Relaxed structures: P-3m1 Ta2C(10-10) on R-3c Ga2O3(10-11)

3 cells of Ta2C(10-10) on 2 of Ga2O3(10-11), with [0001] along [1-210]; the film is strained by +1.0% and +1.0% in the plane and −0.7% along its normal. The learned potential PET-MAD placed the film on the substrate, for up to three pairs of terminations. DFT then relaxed up to 6 Å on each side of the interface, with the rest of the substrate held and the rest of the film rigid, and the same atoms of each slab alone.

The strained slab of P-3m1 Ta2C(10-10) alone (15 C and 30 Ta atoms), relaxed in r2SCAN+rVV10:
45
Lattice="4.9855 0 0 0 9.3991 0 0 0 25.6" pbc="T T F"
Ta 3.951 2.125 6.717
Ta 3.949 5.256 6.719
Ta 3.949 8.392 6.719
Ta 1.579 0.557 7.503
Ta 1.579 3.69 7.503
Ta 1.578 6.823 7.504
C 0.301 2.124 8.359
C 0.301 5.257 8.359
C 0.301 8.39 8.359
Ta 4.024 0.558 9.269
Ta 4.024 3.691 9.269
Ta 4.024 6.824 9.269
Ta 1.549 2.12 10.149
Ta 1.549 5.253 10.149
Ta 1.549 8.386 10.149
C 0.301 0.557 11.053
C 0.301 3.69 11.053
C 0.301 6.823 11.053
Ta 4.027 2.134 11.931
Ta 4.027 5.267 11.931
Ta 4.027 8.4 11.931
Ta 1.573 0.534 12.82
Ta 1.573 3.667 12.82
Ta 1.573 6.8 12.82
C 0.309 2.115 13.71
C 0.309 5.248 13.71
C 0.309 8.381 13.71
Ta 4.038 0.552 14.614
Ta 4.038 3.686 14.614
Ta 4.038 6.819 14.614
Ta 1.594 2.116 15.442
Ta 1.594 5.249 15.442
Ta 1.594 8.382 15.442
C 0.339 0.549 16.39
C 0.339 3.682 16.39
C 0.339 6.815 16.39
Ta 4.123 2.117 17.334
Ta 4.123 5.25 17.334
Ta 4.123 8.383 17.334
Ta 1.549 0.549 18.154
Ta 1.549 3.682 18.154
Ta 1.549 6.815 18.154
C 0.496 2.116 18.88
C 0.496 5.249 18.88
C 0.496 8.382 18.88

The interface (15 C, 36 Ga, 54 O and 30 Ta atoms), relaxed in r2SCAN+rVV10:
135
Lattice="4.9855 0 0 0 9.3991 0 0 0 44.8" pbc="T T F"
O 1.039 4.528 6.555
O 3.531 9.228 6.555
Ga 2.547 3.928 7.298
Ga 0.054 8.627 7.298
O 3.785 2.564 7.407
O 1.293 7.264 7.407
Ga 2.792 0.969 7.762
Ga 0.299 5.668 7.762
O 0.962 0.725 8.046
O 3.454 5.424 8.046
O 1.707 3.15 8.861
O 4.2 7.849 8.861
Ga 0.027 2.318 8.96
Ga 2.52 7.018 8.96
O 3.581 0.952 9.525
O 1.088 5.652 9.525
Ga 2.489 4.293 10.109
Ga 4.981 8.993 10.109
O 4.247 3.575 10.3
O 1.755 8.275 10.3
O 0.776 1.322 10.768
O 3.269 6.022 10.768
Ga 2.5 0.604 11.123
Ga 0.008 5.304 11.123
O 1.485 3.942 11.644
O 3.978 8.642 11.644
Ga 0 2.582 12.018
Ga 2.493 7.282 12.018
O 3.249 1.837 12.393
O 0.756 6.537 12.393
O 4.229 4.328 12.832
O 1.736 9.028 12.832
Ga 2.493 3.583 13.207
Ga 0 8.283 13.207
O 0.98 2.238 13.64
O 3.473 6.938 13.64
Ga 2.493 0.894 14.073
Ga 0 5.593 14.073
O 4.229 0.149 14.448
O 1.736 4.848 14.448
O 3.249 2.64 14.887
O 0.756 7.339 14.887
Ga 0 1.895 15.262
Ga 2.493 6.594 15.262
O 1.513 0.55 15.695
O 4.005 5.249 15.695
Ga 2.493 3.905 16.128
Ga 0 8.604 16.128
O 0.756 3.159 16.503
O 3.249 7.859 16.503
O 4.229 0.951 16.942
O 1.736 5.65 16.942
Ga 2.493 0.206 17.317
Ga 0 4.905 17.317
O 3.473 3.561 17.75
O 0.98 8.26 17.75
Ga 0 2.216 18.183
Ga 2.493 6.915 18.183
O 1.736 1.471 18.558
O 4.229 6.17 18.558
O 0.756 3.962 18.997
O 3.249 8.661 18.997
Ga 2.493 3.218 19.363
Ga 0.006 7.944 19.388
O 4.01 1.864 19.814
O 1.509 6.595 19.818
Ga 2.492 0.54 20.212
Ga 4.957 5.244 20.192
O 3.218 4.514 20.573
O 0.795 9.148 20.632
O 1.705 2.258 21.025
O 4.21 6.986 21.116
Ga 2.486 6.206 21.447
Ga 4.976 1.518 21.502
O 3.511 0.12 21.799
O 0.93 4.918 21.794
Ga 2.44 3.504 22.249
Ga 0.027 8.241 22.351
O 4.126 2.8 22.582
O 1.69 7.395 22.832
O 0.84 0.536 23.081
O 3.148 5.23 23.109
Ga 4.886 4.373 23.262
Ga 2.559 9.072 23.323
O 1.444 3.338 23.831
O 4.122 8.072 24.111
O 2.901 1.03 24.522
Ga 2.073 6.164 24.512
Ga 1.136 1.759 24.724
O 0.255 5.422 24.877
Ta 4.089 7.101 25.94
Ta 4.048 0.848 26.078
Ta 4.495 4.027 26.33
C 2.976 8.651 26.948
C 3.106 2.43 26.979
C 3.091 5.491 26.954
Ta 1.869 7.065 27.824
Ta 1.827 0.848 27.881
Ta 1.915 3.949 27.853
Ta 4.365 8.656 28.721
Ta 4.381 2.362 28.819
Ta 4.394 5.548 28.79
C 3.084 0.807 29.648
C 3.08 7.102 29.63
C 3.106 3.963 29.656
Ta 1.836 2.402 30.542
Ta 1.836 5.522 30.526
Ta 1.832 8.65 30.517
Ta 4.346 0.817 31.439
Ta 4.346 3.95 31.439
Ta 4.346 7.083 31.439
C 3.083 2.398 32.329
C 3.083 5.531 32.329
C 3.083 8.664 32.329
Ta 1.815 0.851 33.219
Ta 1.815 3.984 33.219
Ta 1.815 7.117 33.219
Ta 4.331 2.404 34.139
Ta 4.331 5.537 34.139
Ta 4.331 8.67 34.139
C 3.082 0.842 35.02
C 3.082 3.975 35.02
C 3.082 7.108 35.02
Ta 1.761 2.413 35.83
Ta 1.761 5.546 35.83
Ta 1.761 8.679 35.83
Ta 4.243 0.843 36.846
Ta 4.243 3.976 36.846
Ta 4.243 7.109 36.846
C 3.006 2.411 37.751
C 3.006 5.544 37.751
C 3.006 8.677 37.751
Ta 1.757 0.847 38.306
Ta 1.757 3.98 38.306
Ta 1.757 7.113 38.306

The strained slab of P-3m1 Ta2C(10-10) alone (15 C and 30 Ta atoms), relaxed in r2SCAN+rVV10:
45
Lattice="4.9855 0 0 0 9.3991 0 0 0 25.6" pbc="T T F"
Ta 4.388 0.827 6.798
Ta 4.388 3.96 6.798
Ta 4.388 7.093 6.798
C 3.107 2.394 7.363
C 3.107 5.527 7.363
C 3.107 8.66 7.363
Ta 1.885 0.828 8.274
Ta 1.885 3.961 8.274
Ta 1.885 7.094 8.274
Ta 4.367 2.392 9.276
Ta 4.367 5.525 9.276
Ta 4.367 8.658 9.276
C 3.058 0.828 10.119
C 3.058 3.961 10.119
C 3.058 7.094 10.119
Ta 1.804 2.399 10.991
Ta 1.804 5.532 10.991
Ta 1.804 8.665 10.991
Ta 4.323 0.82 11.911
Ta 4.323 3.953 11.911
Ta 4.323 7.086 11.911
C 3.059 2.401 12.801
C 3.059 5.534 12.801
C 3.059 8.667 12.801
Ta 1.791 0.853 13.69
Ta 1.791 3.986 13.69
Ta 1.791 7.119 13.69
Ta 4.308 2.407 14.61
Ta 4.308 5.54 14.61
Ta 4.308 8.673 14.61
C 3.058 0.844 15.491
C 3.058 3.977 15.491
C 3.058 7.11 15.491
Ta 1.738 2.415 16.302
Ta 1.738 5.548 16.302
Ta 1.738 8.681 16.302
Ta 4.219 0.846 17.318
Ta 4.219 3.979 17.318
Ta 4.219 7.112 17.318
C 2.983 2.413 18.223
C 2.983 5.546 18.223
C 2.983 8.68 18.223
Ta 1.733 0.85 18.778
Ta 1.733 3.983 18.778
Ta 1.733 7.116 18.778

The interface (15 C, 36 Ga, 54 O and 30 Ta atoms), relaxed in r2SCAN+rVV10:
135
Lattice="4.9855 0 0 0 9.3991 0 0 0 44.8" pbc="T T F"
O 1.039 4.528 6.744
O 3.531 9.228 6.744
Ga 2.547 3.928 7.487
Ga 0.054 8.627 7.487
O 3.785 2.564 7.596
O 1.293 7.264 7.596
Ga 2.792 0.969 7.952
Ga 0.299 5.668 7.952
O 0.962 0.725 8.235
O 3.454 5.424 8.235
Ga 0.027 2.318 9.149
O 1.707 3.15 9.05
Ga 2.52 7.018 9.149
O 4.2 7.849 9.05
O 3.581 0.952 9.714
O 1.088 5.652 9.714
Ga 2.489 4.293 10.298
Ga 4.981 8.993 10.298
O 4.247 3.575 10.49
O 1.755 8.275 10.49
O 0.776 1.322 10.957
O 3.269 6.022 10.957
Ga 2.5 0.604 11.313
Ga 0.008 5.304 11.313
O 1.485 3.942 11.833
O 3.978 8.642 11.833
Ga 0 2.582 12.207
Ga 2.493 7.282 12.207
O 3.249 1.837 12.582
O 0.756 6.537 12.582
O 4.229 4.328 13.021
O 1.736 9.028 13.021
Ga 2.493 3.583 13.397
Ga 0 8.283 13.397
O 0.98 2.238 13.829
O 3.473 6.938 13.829
Ga 2.493 0.894 14.262
Ga 0 5.593 14.262
O 4.229 0.149 14.637
O 1.736 4.848 14.637
O 3.249 2.64 15.076
O 0.756 7.339 15.076
Ga 0 1.895 15.452
Ga 2.493 6.594 15.452
O 1.513 0.55 15.884
O 4.005 5.249 15.884
Ga 2.493 3.905 16.317
Ga 0 8.604 16.317
O 0.756 3.159 16.692
O 3.249 7.859 16.692
O 4.229 0.951 17.131
O 1.736 5.65 17.131
Ga 2.493 0.206 17.507
Ga 0 4.905 17.507
O 3.473 3.561 17.939
O 0.98 8.26 17.939
Ga 0 2.216 18.372
Ga 2.493 6.915 18.372
O 1.736 1.471 18.747
O 4.229 6.17 18.747
O 0.756 3.962 19.186
O 3.249 8.661 19.186
Ga 4.98 7.912 19.543
Ga 2.498 3.237 19.569
O 3.996 1.897 19.996
O 1.517 6.562 19.996
Ga 2.482 0.537 20.402
Ga 4.984 5.226 20.42
O 3.257 4.468 20.806
O 0.754 9.19 20.775
O 4.235 6.945 21.2
O 1.699 2.28 21.292
Ga 4.949 1.534 21.64
Ga 2.505 6.221 21.631
O 3.487 0.208 21.978
O 1.008 4.863 22.068
Ga 0.058 8.206 22.398
Ga 2.467 3.5 22.542
O 1.722 7.465 22.817
O 4.191 2.799 22.907
O 0.793 0.531 23.324
O 3.295 5.237 23.253
Ga 2.547 9.041 23.55
Ga 0.005 4.459 23.595
O 4.066 7.928 23.932
O 1.308 3.235 24.27
O 3.109 1.194 24.561
Ga 0.015 1.562 24.686
Ga 3.291 6.438 24.747
O 4.956 5.55 25.282
C 2.612 1.403 25.831
C 2.402 7.881 25.932
C 2.525 4.854 25.964
Ta 1.496 3.139 26.411
Ta 1.294 6.28 26.643
Ta 1.378 9.397 26.808
Ta 3.937 1.616 27.494
Ta 3.867 4.738 27.475
Ta 3.815 7.891 27.569
C 2.656 3.184 28.366
C 2.667 0.041 28.472
C 2.636 6.299 28.464
Ta 1.416 1.634 29.311
Ta 1.381 4.712 29.307
Ta 1.37 7.851 29.375
Ta 3.898 0.043 30.239
Ta 3.894 3.178 30.211
Ta 3.896 6.3 30.232
C 2.644 1.605 31.115
C 2.644 4.738 31.115
C 2.644 7.871 31.115
Ta 1.377 0.019 32.004
Ta 1.377 3.152 32.004
Ta 1.377 6.285 32.004
Ta 3.908 1.619 32.893
Ta 3.908 4.752 32.893
Ta 3.908 7.885 32.893
C 2.644 0.043 33.786
C 2.644 3.176 33.786
C 2.644 6.309 33.786
Ta 1.397 1.604 34.661
Ta 1.397 4.737 34.661
Ta 1.397 7.87 34.661
Ta 3.908 0.042 35.572
Ta 3.908 3.175 35.572
Ta 3.908 6.308 35.572
C 2.635 1.607 36.447
C 2.635 4.74 36.447
C 2.635 7.873 36.447
Ta 1.362 0.039 37.32
Ta 1.362 3.172 37.32
Ta 1.362 6.305 37.32
Ta 3.945 1.607 38.101
Ta 3.945 4.74 38.101
Ta 3.945 7.873 38.101

The strained slab of P-3m1 Ta2C(10-10) alone (15 C and 30 Ta atoms), relaxed in r2SCAN+rVV10:
45
Lattice="4.9855 0 0 0 9.3991 0 0 0 25.6" pbc="T T F"
C 2.512 1.677 6.709
C 2.512 4.81 6.709
C 2.512 7.943 6.709
Ta 1.425 0.111 7.412
Ta 1.425 3.244 7.412
Ta 1.425 6.377 7.413
Ta 3.821 1.678 8.272
Ta 3.821 4.811 8.272
Ta 3.821 7.944 8.272
C 2.616 0.111 9.204
C 2.616 3.244 9.204
C 2.616 6.377 9.204
Ta 1.339 1.676 10.121
Ta 1.339 4.809 10.121
Ta 1.34 7.942 10.121
Ta 3.858 0.116 11
Ta 3.858 3.249 11
Ta 3.858 6.382 11
C 2.601 1.679 11.892
C 2.601 4.812 11.892
C 2.601 7.945 11.892
Ta 1.333 0.094 12.781
Ta 1.333 3.227 12.781
Ta 1.333 6.36 12.781
Ta 3.865 1.694 13.67
Ta 3.865 4.827 13.67
Ta 3.865 7.96 13.67
C 2.6 0.117 14.563
C 2.6 3.25 14.563
C 2.6 6.383 14.563
Ta 1.354 1.678 15.438
Ta 1.354 4.811 15.438
Ta 1.354 7.944 15.438
Ta 3.865 0.116 16.35
Ta 3.865 3.249 16.35
Ta 3.865 6.382 16.35
C 2.591 1.681 17.224
C 2.591 4.815 17.224
C 2.591 7.948 17.224
Ta 1.319 0.114 18.097
Ta 1.319 3.247 18.097
Ta 1.319 6.38 18.097
Ta 3.902 1.681 18.878
Ta 3.902 4.814 18.878
Ta 3.902 7.947 18.878
